Relaxed structures: P-3m1 MgBr2(0001) on P63mc ZnO(0001)B

3 cells of MgBr2(0001) on 4 of ZnO(0001)B, with [01-10] along [11-20]; the film is strained by −2.4% and −2.4% in the plane and +2.0% along its normal. The learned potential PET-MAD placed the film on the substrate, for up to three pairs of terminations. DFT then relaxed up to 6 Å on each side of the interface, with the rest of the substrate held and the rest of the film rigid, and the same atoms of each slab alone.

The interface (18 Br, 9 Mg, 36 O and 36 Zn atoms), relaxed in r2SCAN+rVV10:
99
Lattice="6.4641 0 0 3.232 5.5981 0 0 0 53.76" pbc="T T F"
Zn 3.262 1.895 6.779
Zn 6.437 1.898 6.784
Zn 4.85 4.635 6.783
O 1.617 0.942 7.038
O 4.85 0.963 7.051
O 3.241 3.739 7.051
O 6.46 3.741 7.055
Zn 4.848 0.887 8.986
Zn 3.189 3.76 8.989
Zn 6.507 3.761 8.992
Zn 1.617 0.937 9.123
O 3.239 1.874 9.665
O 6.459 1.873 9.665
O 4.848 4.663 9.666
O 8.081 4.67 9.704
Zn 3.232 1.866 11.64
Zn 6.464 1.866 11.64
Zn 4.848 4.665 11.64
Zn 8.08 4.665 11.64
O 1.616 0.933 12.265
O 4.848 0.933 12.265
O 3.232 3.732 12.265
O 6.464 3.732 12.265
Zn 1.616 0.933 14.241
Zn 4.848 0.933 14.241
Zn 3.232 3.732 14.241
Zn 6.464 3.732 14.241
O 3.232 1.866 14.867
O 6.464 1.866 14.867
O 4.848 4.665 14.867
O 8.08 4.665 14.867
Zn 3.232 1.866 16.842
Zn 6.464 1.866 16.842
Zn 4.848 4.665 16.842
Zn 8.08 4.665 16.842
O 1.616 0.933 17.467
O 4.848 0.933 17.467
O 3.232 3.732 17.467
O 6.464 3.732 17.467
Zn 1.616 0.933 19.443
Zn 4.848 0.933 19.443
Zn 3.232 3.732 19.443
Zn 6.464 3.732 19.443
O 3.232 1.866 20.068
O 6.464 1.866 20.068
O 4.848 4.665 20.068
O 8.08 4.665 20.068
Zn 3.232 1.866 22.044
Zn 6.464 1.866 22.044
Zn 4.848 4.665 22.044
Zn 8.08 4.665 22.044
O 1.616 0.933 22.669
O 4.848 0.933 22.669
O 3.232 3.732 22.669
O 6.464 3.732 22.669
Zn 1.615 0.889 24.646
Zn 4.847 0.93 24.601
Zn 3.268 3.75 24.647
Zn 6.426 3.75 24.647
O 3.23 1.864 25.208
O 6.465 1.864 25.207
O 8.079 4.659 25.205
O 4.846 4.664 25.443
Zn 3.341 1.798 27.145
Zn 6.354 1.799 27.143
Zn 8.078 4.782 27.142
Zn 4.847 4.661 27.502
O 4.848 0.925 27.861
O 1.616 1.04 27.928
O 3.138 3.672 27.922
O 6.554 3.673 27.915
Zn 1.614 2.795 28.802
Br 4.728 1.178 31.188
Br 4.731 4.909 31.196
Br 7.963 3.041 31.295
Mg 2.62 1.114 32.758
Mg 5.723 3.035 32.753
Mg 9.078 4.983 32.751
Br 6.9 1.2 34.291
Br 3.623 3.047 34.292
Br 6.899 4.88 34.284
Br 4.731 1.173 37.577
Br 7.963 3.039 37.577
Br 4.731 4.905 37.577
Mg 2.577 1.174 39.108
Mg 5.809 3.04 39.108
Mg 9.041 4.906 39.108
Br 6.886 1.173 40.638
Br 3.654 3.039 40.638
Br 6.886 4.905 40.638
Br 4.728 1.169 43.944
Br 7.96 3.035 43.944
Br 4.728 4.901 43.944
Mg 2.571 1.17 45.473
Mg 5.803 3.036 45.473
Mg 9.036 4.902 45.473
Br 6.883 1.169 47.012
Br 3.651 3.035 47.012
Br 6.883 4.901 47.012

The strained slab of P-3m1 MgBr2(0001) alone (18 Br and 9 Mg atoms), relaxed in r2SCAN+rVV10:
27
Lattice="6.4641 0 0 3.232 5.5981 0 0 0 28.8" pbc="T T F"
Br 4.734 1.164 6.501
Br 7.966 3.03 6.501
Br 4.734 4.896 6.501
Mg 2.578 1.166 8.038
Mg 5.81 3.032 8.038
Mg 9.042 4.898 8.038
Br 6.889 1.165 9.566
Br 3.657 3.031 9.566
Br 6.889 4.897 9.566
Br 4.733 1.165 12.864
Br 7.965 3.031 12.864
Br 4.733 4.897 12.864
Mg 2.579 1.166 14.395
Mg 5.811 3.032 14.395
Mg 9.043 4.898 14.395
Br 6.888 1.165 15.925
Br 3.656 3.031 15.925
Br 6.888 4.897 15.925
Br 4.73 1.161 19.231
Br 7.962 3.027 19.231
Br 4.73 4.893 19.231
Mg 2.573 1.162 20.76
Mg 5.806 3.028 20.76
Mg 9.037 4.894 20.76
Br 6.885 1.162 22.299
Br 3.653 3.028 22.299
Br 6.885 4.894 22.299

The interface (18 Br, 9 Mg, 36 O and 36 Zn atoms), relaxed in r2SCAN+rVV10:
99
Lattice="6.4641 0 0 3.232 5.5981 0 0 0 56" pbc="T T F"
O 6.467 0.006 7.503
Zn 1.461 0.849 8.53
Zn 5.008 0.847 8.528
Zn 3.236 3.92 8.526
O 3.234 1.876 8.962
Zn 6.466 3.741 9.165
O 6.465 1.903 9.422
O 4.874 4.66 9.427
O 8.056 4.659 9.425
Zn 3.234 1.869 11.041
Zn 6.466 1.839 11.371
Zn 4.822 4.685 11.376
Zn 8.108 4.684 11.374
O 1.668 0.968 11.907
O 4.8 0.967 11.906
O 3.234 3.676 11.906
O 6.465 3.735 11.943
Zn 1.616 0.933 13.886
Zn 4.848 0.933 13.886
Zn 3.232 3.732 13.886
Zn 6.464 3.732 13.886
O 3.232 1.866 14.512
O 6.464 1.866 14.512
O 4.848 4.665 14.512
O 8.08 4.665 14.512
Zn 3.232 1.866 16.487
Zn 6.464 1.866 16.487
Zn 4.848 4.665 16.487
Zn 8.08 4.665 16.487
O 1.616 0.933 17.113
O 4.848 0.933 17.113
O 3.232 3.732 17.113
O 6.464 3.732 17.113
Zn 1.616 0.933 19.088
Zn 4.848 0.933 19.088
Zn 3.232 3.732 19.088
Zn 6.464 3.732 19.088
O 3.232 1.866 19.714
O 6.464 1.866 19.714
O 4.848 4.665 19.714
O 8.08 4.665 19.714
Zn 3.232 1.866 21.689
Zn 6.464 1.866 21.689
Zn 4.848 4.665 21.689
Zn 8.08 4.665 21.689
O 1.616 0.933 22.315
O 4.848 0.933 22.315
O 3.232 3.732 22.315
O 6.464 3.732 22.315
Zn 1.616 0.933 24.29
Zn 4.848 0.933 24.29
Zn 3.232 3.732 24.29
Zn 6.464 3.732 24.29
O 3.232 1.866 24.916
O 6.464 1.866 24.916
O 4.848 4.665 24.916
O 8.08 4.665 24.916
Zn 3.219 1.858 26.882
Zn 6.475 1.855 26.882
Zn 4.849 4.677 26.883
Zn 8.08 4.663 26.877
O 1.616 0.931 27.462
O 4.846 0.916 27.529
O 3.219 3.738 27.53
O 6.478 3.736 27.529
Zn 1.615 0.929 29.491
Zn 4.843 1.185 29.472
Zn 3.456 3.604 29.472
Zn 6.244 3.596 29.471
O 3.196 1.848 30.021
O 6.493 1.839 30.02
O 4.853 4.699 30.021
Br 8.079 4.667 32.625
Br 1.615 0.934 32.776
Br 4.847 2.8 32.764
Mg 5.929 0.94 34.254
Mg 2.695 2.794 34.254
Mg 5.917 4.668 34.254
Br 3.783 0.916 35.787
Br 7.011 2.821 35.787
Br 3.748 4.665 35.788
Br 1.615 0.935 39.069
Br 4.847 2.801 39.069
Br 8.079 4.667 39.069
Mg 5.925 0.936 40.599
Mg 2.692 2.802 40.599
Mg 5.925 4.668 40.599
Br 3.77 0.935 42.13
Br 7.002 2.801 42.13
Br 3.77 4.667 42.13
Br 1.612 0.931 45.436
Br 4.844 2.797 45.436
Br 8.076 4.663 45.436
Mg 5.919 0.932 46.965
Mg 2.687 2.798 46.965
Mg 5.919 4.664 46.965
Br 3.767 0.932 48.504
Br 6.999 2.798 48.504
Br 3.767 4.664 48.504
